Relaxed surfaces of Cu2ZnSiTeSe3 (P1)

Miller indices refer to the conventional cell with roughly a = 5.6 Å, b = 5.6 Å, c = 6.8 Å, alpha = 65.7°, beta = 65.7°, gamma = 90.0°. A slab's termination, or an adsorbate's site, needn't be the most stable one. Unless it was free, the lattice is the bulk crystal's, which may come from another functional.

A (001) slab (12 Cu, 18 Se, 6 Si, 6 Te and 6 Zn atoms), relaxed in r2SCAN+rVV10 with the first 20 atoms held:
48
Lattice="5.6096 0 0 0.0746 11.2546 0 0 0 30.7997" pbc="T T F"
Zn 5.62 2.615 12.634
Zn 5.657 8.242 12.634
Cu 2.671 5.584 12.662
Cu 2.708 11.212 12.662
Se 4.057 1.329 13.995
Se 1.437 4.033 13.998
Se 4.094 6.956 13.995
Se 1.474 9.66 13.998
Si 2.783 2.712 15.299
Cu 5.495 5.418 15.267
Si 2.82 8.34 15.299
Cu 5.532 11.045 15.267
Se 4.116 3.994 16.631
Se 4.154 9.621 16.631
Te 1.305 1.302 16.701
Te 1.342 6.93 16.701
Zn 2.787 5.357 18.138
Zn 2.825 10.984 18.138
Cu 5.411 2.699 18.166
Cu 5.448 8.326 18.166
Se 1.038 4.632 8.004
Se 4.182 0.899 8.225
Cu 5.29 2.846 8.322
Se 1.353 9.791 8.273
Se 4.123 6.886 8.43
Zn 3.35 4.563 8.566
Si 0.174 11.056 9.612
Si 5.634 5.829 9.736
Cu 2.704 8.437 9.672
Cu 3.142 2.351 9.797
Se 1.353 1.274 11.049
Se 1.438 6.945 11.131
Te 4.197 4.247 11.208
Te 4.228 9.814 11.194
Se 4.162 1.175 19.544
Se 1.338 3.973 19.503
Se 4.209 6.771 19.52
Se 1.237 9.715 19.517
Si 5.624 5.356 20.742
Cu 2.78 8.391 20.87
Si 5.677 11.194 20.931
Cu 2.768 2.576 21.025
Se 1.136 6.94 22.028
Se 1.173 1.249 22.257
Te 4.521 3.864 22.471
Te 4.005 9.981 22.504
Cu 2.818 5.555 22.604
Zn 4.417 7.459 22.558

A (02-1) slab (12 Cu, 18 Se, 6 Si, 6 Te and 6 Zn atoms), relaxed in r2SCAN+rVV10 with the first 16 atoms held:
48
Lattice="5.6096 0 0 0.0179 15.6405 0 0 0 24.3161" pbc="T T F"
Se 4.362 3.791 11.119
Zn 2.935 5.759 11.09
Cu 2.81 1.914 11.192
Se 4.264 7.788 11.202
Si 2.931 9.635 11.245
Se 4.205 11.536 11.199
Cu 2.781 13.449 11.18
Te 4.285 15.472 11.238
Se 1.585 9.613 13.1
Zn 0.158 11.58 13.071
Se 1.41 1.717 13.179
Cu 5.596 3.629 13.16
Te 1.49 5.653 13.218
Cu 0.033 7.736 13.172
Se 1.487 13.609 13.182
Si 0.153 15.457 13.226
Se 4.405 7.61 6.834
Se 4.212 11.617 6.863
Te 4.48 3.755 7.007
Se 4.271 15.296 7.234
Zn 3.342 9.471 7.645
Cu 3.297 1.706 7.803
Cu 3.217 5.847 7.776
Si 3.551 13.336 8.161
Cu 5.314 7.613 9.002
Cu 5.318 11.804 9.027
Zn 0.175 15.637 9.11
Se 1.481 1.97 9.246
Si 0.074 3.824 9.169
Se 1.347 5.77 9.21
Te 1.343 9.652 9.25
Se 1.486 13.493 9.166
Se 4.141 7.675 15.113
Se 4.456 15.495 15.115
Se 4.277 3.72 15.166
Si 2.993 5.617 15.226
Cu 2.84 13.708 15.198
Te 4.397 11.512 15.266
Zn 2.682 1.758 15.36
Cu 2.595 9.648 15.388
Si 1.008 11.32 16.411
Zn 0.466 7.542 16.478
Cu 0.535 3.57 16.611
Cu 0.665 15.172 16.606
Se 1.718 5.612 17.115
Se 1.776 13.239 17.288
Se 1.49 9.427 17.56
Te 1.612 1.588 17.657

A (20-1) slab (12 Cu, 18 Se, 6 Si, 6 Te and 6 Zn atoms), relaxed in r2SCAN+rVV10 with the first 16 atoms held:
48
Lattice="5.6274 0 0 -0.0697 15.6521 0 0 0 24.3121" pbc="T T F"
Cu 2.916 9.882 11.075
Se 4.297 11.824 11.122
Te 4.359 0.107 11.208
Zn 2.796 2.152 11.21
Se 4.224 4.119 11.237
Se 4.202 7.876 11.25
Cu 2.768 13.722 11.209
Si 2.912 5.998 11.265
Cu 0.156 4.05 13.047
Se 1.537 5.992 13.095
Si 0.152 0.165 13.237
Se 1.442 2.044 13.222
Cu 0.008 7.89 13.182
Te 1.529 9.927 13.181
Zn -0.034 11.972 13.183
Se 1.394 13.939 13.21
Se 4.287 0.199 6.927
Se 4.471 3.897 6.875
Se 4.268 7.882 6.96
Te 4.417 11.818 7.108
Cu 3.456 5.834 7.691
Cu 3.16 9.712 7.835
Zn 3.162 13.907 7.882
Si 3.785 2.122 8.062
Cu 5.547 0.339 8.962
Zn 5.381 7.961 9.025
Se 1.683 2.056 9.077
Cu 5.375 3.804 9.097
Te 1.445 5.88 9.204
Se 1.335 9.914 9.283
Si 0.081 11.841 9.253
Se 1.267 13.862 9.323
Se 4.34 0.027 15.051
Te 4.295 4.071 15.115
Cu 2.867 1.941 15.181
Zn 2.792 6.268 15.194
Se 4.302 8.114 15.172
Se 4.218 11.957 15.222
Si 2.95 10.023 15.278
Cu 2.478 13.737 15.366
Cu 0.573 8.012 16.518
Zn 0.511 0.027 16.64
Si 0.575 4.067 16.63
Cu 0.572 11.961 16.569
Se 1.746 9.937 17.167
Se 1.58 2.199 17.264
Se 1.494 5.995 17.293
Te 1.693 13.873 17.758

A (1-11) slab (8 Cu, 12 Se, 4 Si, 4 Te and 4 Zn atoms), relaxed in r2SCAN+rVV10 with the first 9 atoms held:
32
Lattice="6.77 0 0 0.0834 7.9716 0 0 0 27.0111" pbc="T T F"
Cu 2.107 0.163 12.62
Si 2.172 3.993 12.64
Cu 5.745 6.077 12.606
Zn 5.549 2.088 12.772
Se 3.215 2.133 13.443
Se 6.788 4.09 13.408
Te 3.358 6.023 13.42
Se 6.635 0.065 13.569
Cu 3.398 2.128 15.825
Se 4.419 7.733 6.973
Si 4.52 7.916 9.056
Cu 1.209 1.961 9.906
Zn 1.119 6.139 9.887
Cu 4.46 4.18 9.96
Te 5.56 1.992 10.112
Se 2.375 0.04 10.213
Se 5.587 6.156 10.213
Se 2.173 4.024 10.311
Si 6.564 0 15.872
Cu 6.634 4.116 15.868
Zn 3.269 6.041 16.008
Se 4.402 0.115 16.615
Te 1.035 2.012 16.714
Se 0.937 6.106 16.713
Se 4.368 4.059 16.824
Cu 4.816 0.149 18.932
Cu 0.584 5.621 18.979
Zn 0.493 2.667 19.127
Si 4.197 4.086 19.155
Se 5.144 2.187 20.083
Se 2.073 4.17 20.073
Te 5.259 6.064 20.286

A (01-1) slab (8 Cu, 12 Se, 4 Si, 4 Te and 4 Zn atoms), relaxed in r2SCAN+rVV10 with the first 12 atoms held:
32
Lattice="5.6096 0 0 2.7951 10.0168 0 0 0 26.268" pbc="T T F"
Cu 2.773 5.404 11.046
Se 4.324 7.259 11.345
Zn 2.898 9.193 11.706
Se 1.432 1.144 12.216
Si 5.708 2.946 12.624
Se 1.372 4.818 12.954
Cu 5.559 6.697 13.314
Te 7.062 8.669 13.771
Cu 2.81 0.703 14.137
Se 4.362 2.557 14.437
Zn 2.935 4.492 14.798
Se 4.264 6.459 15.308
Te 4.756 8.064 7.175
Se 1.567 1.745 7.88
Cu 2.698 7.227 8.083
Cu 3.208 9.755 8.39
Zn 6.09 3.389 9.007
Se 6.979 5.731 9.163
Si 5.679 7.606 9.453
Se 6.956 9.525 9.856
Cu 2.485 1.341 10.01
Te 4.154 3.283 10.668
Si 2.89 8.246 15.763
Se 1.29 0.236 16.027
Cu 5.364 2.108 16.661
Te 1.572 3.947 16.934
Cu 5.677 6.118 17.253
Zn 6.006 9.896 17.36
Se 7.276 7.894 17.665
Si 3.736 3.598 18.113
Se 4.291 1.508 18.748
Se 4.553 5.273 19.204

A (1-11) slab (12 Cu, 18 Se, 6 Si, 6 Te and 6 Zn atoms), relaxed in r2SCAN+rVV10 with the first 16 atoms held:
48
Lattice="6.77 0 0 0.0834 7.9716 0 0 0 33.4497" pbc="T T F"
Se 6.635 0.065 13.569
Cu 3.398 2.128 15.825
Cu 6.614 4.185 15.839
Si 6.595 0.044 15.859
Zn 3.285 6.11 15.992
Se 4.441 0.14 16.628
Te 1.011 2.074 16.639
Se 0.952 6.155 16.662
Se 4.372 4.087 16.788
Cu 1.134 6.15 19.044
Cu 4.267 0.236 19.058
Si 4.332 4.066 19.079
Zn 0.938 2.161 19.211
Se 2.178 4.163 19.847
Se 5.375 2.206 19.881
Te 5.518 6.096 19.858
Se 4.18 7.541 6.965
Si 4.434 7.842 9.022
Cu 1.215 1.948 9.891
Te 5.553 1.982 9.88
Cu 4.428 4.169 9.939
Zn 1.129 6.135 9.903
Se 5.586 6.133 10.178
Se 2.371 0.035 10.294
Se 2.154 4.012 10.355
Zn 5.58 2.06 12.507
Cu 5.79 6.061 12.556
Cu 2.118 0.171 12.706
Si 2.164 3.983 12.692
Se 3.293 2.125 13.439
Se 6.752 4.05 13.414
Te 3.407 6.025 13.429
Se 2.046 0.131 19.981
Si 1.979 0.078 22.293
Cu 5.588 2.242 22.261
Cu 2.042 4.198 22.306
Zn 5.447 6.141 22.445
Se 6.589 0.213 23.037
Te 3.219 2.091 23.14
Se 3.115 6.189 23.151
Se 6.549 4.162 23.262
Cu 0.223 0.233 25.356
Cu 2.751 5.707 25.417
Zn 2.662 2.748 25.55
Si 6.367 4.174 25.592
Se 0.546 2.272 26.512
Se 4.24 4.25 26.503
Te 0.655 6.154 26.722
